Relaxed structures: Pnma GeSe(100) on Pnma BeAl2O4(010)

5 cells of GeSe(100) on 2 of BeAl2O4(010), with [001] along [001]; the film is strained by −0.9% and −3.4% in the plane and +1.1% along its normal. The learned potential PET-MAD placed the film on the substrate, for up to three pairs of terminations. DFT then relaxed up to 6 Å on each side of the interface, with the rest of the substrate held and the rest of the film rigid, and the same atoms of each slab alone.

The interface (48 Al, 24 Be, 50 Ge, 96 O and 50 Se atoms), relaxed in r2SCAN+rVV10:
268
Lattice="4.4146 0 0 0 18.7545 0 0 0 57.6" pbc="T T F"
O 3.257 8.018 7.072
O 3.257 17.395 7.072
O 0.931 1.437 7.258
Al 4.34 9.311 7.306
O 0.931 10.814 7.258
Al 4.34 18.688 7.306
Be 1.858 0.814 8.438
O 3.102 5.615 8.424
Be 1.858 10.191 8.438
O 3.102 14.992 8.424
O 0.894 4.022 8.482
Al 2.436 7.301 8.509
O 1.136 8.678 8.526
O 0.894 13.399 8.482
Al 2.436 16.678 8.509
O 1.136 18.056 8.526
O 3.402 0.886 8.564
Be 0.144 5.353 8.647
O 3.402 10.263 8.564
Be 0.144 14.73 8.647
Al 0.092 2.456 8.661
Al 0.092 11.833 8.661
Al 2.172 4.665 9.686
O 1.042 6.223 9.657
Al 2.172 14.043 9.686
O 1.042 15.6 9.657
O 1.134 1.477 9.824
O 1.134 10.854 9.824
O 3.304 3.137 9.925
Al 0.002 9.361 9.921
O 3.304 12.514 9.925
Al 0.002 18.738 9.921
O 3.301 7.865 10.002
O 3.301 17.243 10.002
Al 2.188 2.153 11.243
O 1.258 3.849 11.196
Be 4.104 3.845 11.21
O 3.343 5.314 11.187
Al 0.031 6.799 11.201
O 0.952 8.513 11.245
Al 2.188 11.53 11.243
O 1.258 13.227 11.196
Be 4.104 13.223 11.21
O 3.343 14.691 11.187
Al 0.031 16.176 11.201
O 0.952 17.89 11.245
O 3.275 0.636 11.253
Be 2.506 8.518 11.262
O 3.275 10.014 11.253
Be 2.506 17.895 11.262
O 3.34 3.157 12.502
O 3.282 7.845 12.502
O 3.34 12.534 12.502
O 3.282 17.223 12.502
Al 0 0 12.586
Al 2.207 4.689 12.586
Al 0 9.377 12.586
Al 2.207 14.066 12.586
O 1.133 1.532 12.669
O 1.075 6.221 12.669
O 1.133 10.909 12.669
O 1.075 15.598 12.669
O 3.474 0.847 13.951
Be 1.916 0.871 13.951
Al 4.392 2.556 13.951
O 1.067 4.059 13.951
O 3.148 5.536 13.951
Be 0.291 5.56 13.951
Al 2.23 7.244 13.951
O 1.141 8.748 13.951
Be 1.916 10.248 13.951
O 3.474 10.225 13.951
Al 4.392 11.933 13.951
O 1.067 13.437 13.951
Be 0.291 14.937 13.951
O 3.148 14.913 13.951
Al 2.23 16.622 13.951
O 1.141 18.125 13.951
O 1.133 1.532 15.232
O 1.075 6.221 15.232
O 1.133 10.909 15.232
O 1.075 15.598 15.232
Al 0 0 15.316
Al 2.207 4.689 15.316
Al 0 9.377 15.316
Al 2.207 14.066 15.316
O 3.34 3.157 15.399
O 3.282 7.845 15.399
O 3.34 12.534 15.399
O 3.282 17.223 15.399
O 3.274 0.629 16.681
Al 2.185 2.133 16.681
O 1.267 3.841 16.681
Be 4.123 3.818 16.681
O 3.348 5.318 16.681
Al 0.022 6.821 16.681
O 0.941 8.53 16.681
Be 2.499 8.506 16.681
O 3.274 10.007 16.681
Al 2.185 11.51 16.681
O 1.267 13.219 16.681
Be 4.123 13.195 16.681
O 3.348 14.695 16.681
Al 0.022 16.199 16.681
O 0.941 17.907 16.681
Be 2.499 17.884 16.681
Al 0 0 18.046
O 3.34 3.157 17.963
Al 2.207 4.689 18.046
O 3.282 7.845 17.963
Al 0 9.377 18.046
O 3.34 12.534 17.963
Al 2.207 14.066 18.046
O 3.282 17.223 17.963
O 1.133 1.532 18.129
O 1.075 6.221 18.129
O 1.133 10.909 18.129
O 1.075 15.598 18.129
O 3.466 0.832 19.449
Be 1.895 0.851 19.438
Al 4.39 2.55 19.398
O 1.067 4.053 19.389
Be 0.291 5.536 19.364
O 3.153 5.546 19.391
Al 2.226 7.249 19.407
O 1.135 8.755 19.438
Be 1.897 10.216 19.413
O 3.464 10.218 19.424
Al 4.405 11.918 19.367
O 1.075 13.436 19.39
Be 0.299 14.918 19.371
O 3.158 14.939 19.406
Al 2.234 16.644 19.425
O 1.135 18.128 19.464
O 1.082 6.212 20.601
O 1.089 15.573 20.644
O 1.097 1.557 20.725
O 1.092 10.94 20.686
O 3.339 3.219 20.805
Al 2.196 4.721 20.758
O 3.356 12.596 20.76
Al 2.213 14.088 20.754
O 3.24 7.826 20.943
Al 4.375 9.399 20.918
Al 4.383 0.041 20.97
O 3.246 17.208 21.01
Al 2.322 11.573 21.919
Al 2.307 2.263 21.998
Al 0.169 6.783 22.041
Be 2.338 8.683 21.954
Be 2.353 18.088 22.038
O 1.205 3.836 22.112
O 3.321 5.395 22.117
O 3.092 10.005 22.098
O 1.249 13.176 22.112
Be 4.115 13.191 22.131
Al 0.161 16.147 22.072
O 3.097 0.672 22.166
Be 4.072 3.908 22.196
O 0.875 8.471 22.176
O 3.347 14.723 22.159
O 0.889 17.806 22.238
O 3.254 12.458 23.248
O 3.179 3.255 23.348
Al 2.133 4.801 23.475
O 1.047 6.164 23.45
Al 2.239 14 23.481
O 1.043 15.379 23.549
Ge 0.342 11.912 25.34
Ge 0.667 7.998 25.416
Ge 0.556 0.628 25.497
Ge 0.713 15.783 25.475
Se 3.241 17.52 25.479
Se 3.22 9.921 25.567
Ge 0.564 4.146 25.724
Se 3.348 6.06 25.713
Se 3.225 13.933 25.779
Se 3.273 2.396 26.082
Se 0.959 11.83 27.883
Se 1.074 0.483 28.016
Se 1.044 8.05 27.979
Se 1.089 4.287 28.15
Ge 2.728 9.993 28.087
Ge 2.78 17.349 28.188
Ge 2.762 6.21 28.262
Se 0.997 15.599 28.337
Ge 2.573 13.721 28.416
Ge 2.757 2.333 28.538
Ge 3.768 0.533 31.098
Ge 3.768 4.284 31.098
Ge 3.768 8.035 31.098
Ge 3.768 11.786 31.098
Ge 3.768 15.537 31.098
Se 1.057 2.401 31.352
Se 1.057 6.152 31.352
Se 1.057 9.903 31.352
Se 1.057 13.654 31.352
Se 1.057 17.405 31.352
Se 3.266 0.528 33.62
Se 3.266 4.279 33.62
Se 3.266 8.029 33.62
Se 3.266 11.78 33.62
Se 3.266 15.531 33.62
Ge 1.563 2.408 33.875
Ge 1.563 6.159 33.875
Ge 1.563 9.91 33.875
Ge 1.563 13.661 33.875
Ge 1.563 17.412 33.875
Ge 0.584 0.513 36.61
Ge 0.584 4.264 36.61
Ge 0.584 8.015 36.61
Ge 0.584 11.766 36.61
Ge 0.584 15.517 36.61
Se 3.297 2.395 36.862
Se 3.297 6.146 36.862
Se 3.297 9.897 36.862
Se 3.297 13.648 36.862
Se 3.297 17.399 36.862
Se 1.089 0.519 39.13
Se 1.089 4.27 39.13
Se 1.089 8.021 39.13
Se 1.089 11.772 39.13
Se 1.089 15.523 39.13
Ge 2.791 2.388 39.382
Ge 2.791 6.138 39.382
Ge 2.791 9.889 39.382
Ge 2.791 13.64 39.382
Ge 2.791 17.391 39.382
Ge 3.768 0.533 42.123
Ge 3.768 4.284 42.123
Ge 3.768 8.035 42.123
Ge 3.768 11.786 42.123
Ge 3.768 15.537 42.123
Se 1.057 2.401 42.377
Se 1.057 6.152 42.377
Se 1.057 9.903 42.377
Se 1.057 13.654 42.377
Se 1.057 17.405 42.377
Se 3.266 0.528 44.645
Se 3.266 4.279 44.645
Se 3.266 8.029 44.645
Se 3.266 11.78 44.645
Se 3.266 15.531 44.645
Ge 1.563 2.408 44.9
Ge 1.563 6.159 44.9
Ge 1.563 9.91 44.9
Ge 1.563 13.661 44.9
Ge 1.563 17.412 44.9
Ge 0.558 0.522 47.771
Ge 0.558 4.273 47.771
Ge 0.558 8.024 47.771
Ge 0.558 11.775 47.771
Ge 0.558 15.526 47.771
Se 3.252 2.397 47.953
Se 3.252 6.148 47.953
Se 3.252 9.899 47.953
Se 3.252 13.65 47.953
Se 3.252 17.401 47.953
Se 1.055 0.521 50.265
Se 1.055 4.271 50.265
Se 1.055 8.022 50.265
Se 1.055 11.773 50.265
Se 1.055 15.524 50.265
Ge 2.78 2.395 50.444
Ge 2.78 6.146 50.444
Ge 2.78 9.897 50.444
Ge 2.78 13.648 50.444
Ge 2.78 17.399 50.444

The strained slab of Pnma GeSe(100) alone (50 Ge and 50 Se atoms), relaxed in r2SCAN+rVV10:
100
Lattice="4.4146 0 0 0 18.7545 0 0 0 38.4" pbc="T T F"
Ge 0.679 0.459 6.789
Ge 0.679 4.21 6.789
Ge 0.679 7.961 6.788
Ge 0.679 11.712 6.788
Ge 0.679 15.463 6.789
Se 3.373 2.335 6.961
Se 3.373 6.086 6.961
Se 3.373 9.836 6.96
Se 3.373 13.587 6.961
Se 3.373 17.338 6.961
Se 1.159 0.465 9.274
Se 1.159 4.215 9.274
Se 1.159 7.966 9.274
Se 1.159 11.717 9.273
Se 1.159 15.468 9.274
Ge 2.878 2.34 9.466
Ge 2.878 6.091 9.466
Ge 2.878 9.842 9.466
Ge 2.878 13.593 9.466
Ge 2.878 17.343 9.466
Ge 3.865 0.488 12.315
Ge 3.865 4.239 12.315
Ge 3.865 7.99 12.315
Ge 3.865 11.741 12.315
Ge 3.865 15.492 12.315
Se 1.154 2.356 12.569
Se 1.154 6.107 12.569
Se 1.154 9.858 12.569
Se 1.154 13.609 12.569
Se 1.154 17.36 12.569
Se 3.363 0.483 14.837
Se 3.363 4.234 14.837
Se 3.363 7.984 14.837
Se 3.363 11.735 14.837
Se 3.363 15.486 14.837
Ge 1.66 2.364 15.092
Ge 1.66 6.114 15.092
Ge 1.66 9.865 15.092
Ge 1.66 13.616 15.092
Ge 1.66 17.367 15.092
Ge 0.681 0.468 17.827
Ge 0.681 4.219 17.827
Ge 0.681 7.97 17.827
Ge 0.681 11.721 17.827
Ge 0.681 15.472 17.827
Se 3.394 2.35 18.079
Se 3.394 6.101 18.079
Se 3.394 9.852 18.079
Se 3.394 13.603 18.079
Se 3.394 17.354 18.079
Se 1.186 0.474 20.347
Se 1.186 4.225 20.347
Se 1.186 7.976 20.347
Se 1.186 11.727 20.347
Se 1.186 15.478 20.347
Ge 2.888 2.343 20.599
Ge 2.888 6.094 20.599
Ge 2.888 9.845 20.599
Ge 2.888 13.595 20.599
Ge 2.888 17.346 20.599
Ge 3.865 0.488 23.34
Ge 3.865 4.239 23.34
Ge 3.865 7.99 23.34
Ge 3.865 11.741 23.34
Ge 3.865 15.492 23.34
Se 1.154 2.356 23.594
Se 1.154 6.107 23.594
Se 1.154 9.858 23.594
Se 1.154 13.609 23.594
Se 1.154 17.36 23.594
Se 3.363 0.483 25.862
Se 3.363 4.234 25.862
Se 3.363 7.984 25.862
Se 3.363 11.735 25.862
Se 3.363 15.486 25.862
Ge 1.66 2.364 26.117
Ge 1.66 6.114 26.117
Ge 1.66 9.865 26.117
Ge 1.66 13.616 26.117
Ge 1.66 17.367 26.117
Ge 0.655 0.477 28.988
Ge 0.655 4.228 28.988
Ge 0.655 7.979 28.988
Ge 0.655 11.73 28.988
Ge 0.655 15.481 28.988
Se 3.349 2.353 29.17
Se 3.349 6.103 29.17
Se 3.349 9.854 29.17
Se 3.349 13.605 29.17
Se 3.349 17.356 29.17
Se 1.152 0.476 31.482
Se 1.152 4.227 31.482
Se 1.152 7.978 31.482
Se 1.152 11.728 31.482
Se 1.152 15.479 31.482
Ge 2.877 2.35 31.661
Ge 2.877 6.101 31.661
Ge 2.877 9.852 31.661
Ge 2.877 13.603 31.661
Ge 2.877 17.354 31.661
